Relaxed structures: TiBi4

In TiBi4, one Ti atom in 6 was replaced by Zr or Hf. All runs used one cell of 30 atoms, in which the atoms and the lattice relaxed.

TiBi4 (C2/c), relaxed in r2SCAN:
{"group": "C2/c", "cell": {"a": 10.359, "b": 10.306, "c": 5.673, "beta": 90.09}, "sites": [["Bi", "8f", 0.0902, 0.2373, 0.4997], ["Bi", "8f", 0.2364, 0.0897, 0.0019], ["Ti", "4e", 0, 0.0001, 0.75]]}

TiBi4 (C2/c), relaxed in PBEsol:
{"group": "C2/c", "cell": {"a": 10.048, "b": 9.994, "c": 5.673, "beta": 90.15}, "sites": [["Bi", "8f", 0.0872, 0.2445, 0.5], ["Bi", "8f", 0.2431, 0.0869, 0.002], ["Ti", "4e", 0, 0.0001, 0.75]]}

Zr substituting for Ti in TiBi4 (C2/c), 1 in 6, relaxed in r2SCAN:
{"group": "C2", "cell": {"a": 15.422, "b": 10.313, "c": 11.806, "beta": 103.05}, "sites": [["Bi", "4c", 0.0054, 0.4893, 0.7438], ["Bi", "4c", 0.0095, 0.1698, 0.2528], ["Bi", "4c", 0.0503, 0.8193, 0.6452], ["Bi", "4c", 0.0606, 0.8393, 0.1466], ["Bi", "4c", 0.1132, 0.3425, 0.533], ["Bi", "4c", 0.1158, 0.3298, 0.038], ["Bi", "4c", 0.1627, 0.6647, 0.4252], ["Bi", "4c", 0.1702, 0.0062, 0.9232], ["Bi", "4c", 0.1703, 0.6857, 0.9045], ["Bi", "4c", 0.1737, 0.9868, 0.4052], ["Bi", "4c", 0.2161, 0.3505, 0.8181], ["Bi", "4c", 0.2206, 0.3165, 0.318], ["Ti", "2b", 0, 0.5827, 0.5], ["Ti", "4c", 0.1648, 0.5836, 0.6677], ["Ti", "4c", 0.1707, 0.0833, 0.1683], ["Zr", "2a", 0, 0.0826, 0]]}

Zr substituting for Ti in TiBi4 (C2/c), 1 in 6, relaxed in PBEsol:
{"group": "C2", "cell": {"a": 15.223, "b": 9.974, "c": 11.538, "beta": 101.47}, "sites": [["Bi", "4c", 0.0025, 0.4925, 0.7477], ["Bi", "4c", 0.0057, 0.1648, 0.2566], ["Bi", "4c", 0.0514, 0.8266, 0.6429], ["Bi", "4c", 0.0617, 0.831, 0.1428], ["Bi", "4c", 0.112, 0.3343, 0.5335], ["Bi", "4c", 0.1129, 0.3394, 0.0389], ["Bi", "4c", 0.1648, 0.6615, 0.4204], ["Bi", "4c", 0.167, 0.6832, 0.9081], ["Bi", "4c", 0.172, 0.9889, 0.4092], ["Bi", "4c", 0.1723, 0.0101, 0.9176], ["Bi", "4c", 0.2165, 0.3439, 0.817], ["Bi", "4c", 0.2224, 0.3241, 0.3159], ["Ti", "2b", 0, 0.5819, 0.5], ["Ti", "4c", 0.1647, 0.5832, 0.6677], ["Ti", "4c", 0.1699, 0.0838, 0.1673], ["Zr", "2a", 0, 0.0831, 0]]}

Zr substituting for Ti in TiBi4 (C2/c), 1 in 6, relaxed in HSE06:
{"group": "C2", "cell": {"a": 15.294, "b": 10.253, "c": 11.738, "beta": 103.33}, "sites": [["Bi", "4c", 0.0045, 0.4893, 0.7443], ["Bi", "4c", 0.0083, 0.1705, 0.252], ["Bi", "4c", 0.0503, 0.8207, 0.6457], ["Bi", "4c", 0.0602, 0.8381, 0.1463], ["Bi", "4c", 0.1133, 0.3416, 0.5312], ["Bi", "4c", 0.1156, 0.3299, 0.036], ["Bi", "4c", 0.1632, 0.6669, 0.4248], ["Bi", "4c", 0.1694, 0.6845, 0.905], ["Bi", "4c", 0.1702, 0.0046, 0.9229], ["Bi", "4c", 0.1729, 0.9879, 0.4064], ["Bi", "4c", 0.216, 0.3485, 0.8171], ["Bi", "4c", 0.2209, 0.3183, 0.3176], ["Ti", "2b", 0, 0.5832, 0.5], ["Ti", "4c", 0.1646, 0.5834, 0.6672], ["Ti", "4c", 0.1714, 0.0832, 0.1693], ["Zr", "2a", 0, 0.0822, 0]]}

Zr substituting for Ti in TiBi4 (C2/c), 1 in 6, relaxed in HSE12s:
{"group": "C2", "cell": {"a": 15.281, "b": 10.261, "c": 11.74, "beta": 103.46}, "sites": [["Bi", "4c", 0.0043, 0.4888, 0.7437], ["Bi", "4c", 0.0083, 0.1709, 0.2516], ["Bi", "4c", 0.0502, 0.8205, 0.646], ["Bi", "4c", 0.0601, 0.8384, 0.1464], ["Bi", "4c", 0.1135, 0.3423, 0.5298], ["Bi", "4c", 0.1156, 0.3293, 0.0346], ["Bi", "4c", 0.1632, 0.668, 0.425], ["Bi", "4c", 0.1693, 0.6844, 0.9051], ["Bi", "4c", 0.1698, 0.0034, 0.9229], ["Bi", "4c", 0.1729, 0.9879, 0.4066], ["Bi", "4c", 0.2159, 0.3482, 0.8166], ["Bi", "4c", 0.2209, 0.3187, 0.3169], ["Ti", "2b", 0, 0.5833, 0.5], ["Ti", "4c", 0.1646, 0.5833, 0.667], ["Ti", "4c", 0.1719, 0.0832, 0.1697], ["Zr", "2a", 0, 0.0821, 0]]}

Hf substituting for Ti in TiBi4 (C2/c), 1 in 6, relaxed in r2SCAN:
{"group": "C2", "cell": {"a": 15.421, "b": 10.319, "c": 11.819, "beta": 103.41}, "sites": [["Bi", "4c", 0.0055, 0.4907, 0.7425], ["Bi", "4c", 0.0083, 0.1717, 0.2499], ["Bi", "4c", 0.0518, 0.8199, 0.6444], ["Bi", "4c", 0.0576, 0.8411, 0.1466], ["Bi", "4c", 0.1135, 0.3445, 0.5289], ["Bi", "4c", 0.1154, 0.3274, 0.0318], ["Bi", "4c", 0.1625, 0.6675, 0.4257], ["Bi", "4c", 0.167, 0.0004, 0.9234], ["Bi", "4c", 0.171, 0.6807, 0.9059], ["Bi", "4c", 0.1731, 0.989, 0.4061], ["Bi", "4c", 0.2176, 0.3487, 0.815], ["Bi", "4c", 0.2202, 0.3183, 0.3145], ["Hf", "2a", 0, 0.0829, 0], ["Ti", "2b", 0, 0.5832, 0.5], ["Ti", "4c", 0.1655, 0.5837, 0.6673], ["Ti", "4c", 0.1698, 0.0833, 0.1683]]}

Hf substituting for Ti in TiBi4 (C2/c), 1 in 6, relaxed in PBEsol:
{"group": "C2", "cell": {"a": 15.207, "b": 10.002, "c": 11.537, "beta": 101.78}, "sites": [["Bi", "4c", 0.0029, 0.4933, 0.7471], ["Bi", "4c", 0.0051, 0.1671, 0.2549], ["Bi", "4c", 0.0524, 0.8267, 0.6426], ["Bi", "4c", 0.0591, 0.8327, 0.1432], ["Bi", "4c", 0.1123, 0.3363, 0.531], ["Bi", "4c", 0.1132, 0.3368, 0.0347], ["Bi", "4c", 0.1646, 0.6641, 0.4207], ["Bi", "4c", 0.1681, 0.6794, 0.9095], ["Bi", "4c", 0.1699, 0.0054, 0.918], ["Bi", "4c", 0.1713, 0.9906, 0.4102], ["Bi", "4c", 0.218, 0.3426, 0.8147], ["Bi", "4c", 0.2217, 0.325, 0.3139], ["Hf", "2a", 0, 0.0832, 0], ["Ti", "2b", 0, 0.5826, 0.5], ["Ti", "4c", 0.1653, 0.5834, 0.6673], ["Ti", "4c", 0.1692, 0.0837, 0.1675]]}

Hf substituting for Ti in TiBi4 (C2/c), 1 in 6, relaxed in HSE06:
{"group": "C2", "cell": {"a": 15.285, "b": 10.263, "c": 11.754, "beta": 103.6}, "sites": [["Bi", "4c", 0.0045, 0.4904, 0.7431], ["Bi", "4c", 0.0073, 0.1721, 0.2501], ["Bi", "4c", 0.0515, 0.8212, 0.6449], ["Bi", "4c", 0.0578, 0.8393, 0.1464], ["Bi", "4c", 0.1135, 0.3431, 0.5285], ["Bi", "4c", 0.1153, 0.3284, 0.0313], ["Bi", "4c", 0.1632, 0.6686, 0.4253], ["Bi", "4c", 0.1679, 0.0002, 0.9228], ["Bi", "4c", 0.17, 0.681, 0.9059], ["Bi", "4c", 0.1724, 0.9891, 0.4068], ["Bi", "4c", 0.2173, 0.3473, 0.8148], ["Bi", "4c", 0.2204, 0.3195, 0.3151], ["Hf", "2a", 0, 0.0824, 0], ["Ti", "2b", 0, 0.5836, 0.5], ["Ti", "4c", 0.1651, 0.5834, 0.6668], ["Ti", "4c", 0.1707, 0.0833, 0.1692]]}

Hf substituting for Ti in TiBi4 (C2/c), 1 in 6, relaxed in HSE12s:
{"group": "C2", "cell": {"a": 15.269, "b": 10.273, "c": 11.755, "beta": 103.7}, "sites": [["Bi", "4c", 0.0043, 0.4899, 0.7427], ["Bi", "4c", 0.0072, 0.1724, 0.2498], ["Bi", "4c", 0.0513, 0.8209, 0.6452], ["Bi", "4c", 0.0578, 0.8394, 0.1464], ["Bi", "4c", 0.1136, 0.3436, 0.5277], ["Bi", "4c", 0.1153, 0.328, 0.0305], ["Bi", "4c", 0.1633, 0.6694, 0.4255], ["Bi", "4c", 0.1678, 0.9996, 0.9228], ["Bi", "4c", 0.1698, 0.6814, 0.9058], ["Bi", "4c", 0.1724, 0.9889, 0.4068], ["Bi", "4c", 0.2171, 0.3473, 0.8147], ["Bi", "4c", 0.2205, 0.3195, 0.3148], ["Hf", "2a", 0, 0.0823, 0], ["Ti", "2b", 0, 0.5837, 0.5], ["Ti", "4c", 0.1649, 0.5833, 0.6667], ["Ti", "4c", 0.1712, 0.0833, 0.1695]]}
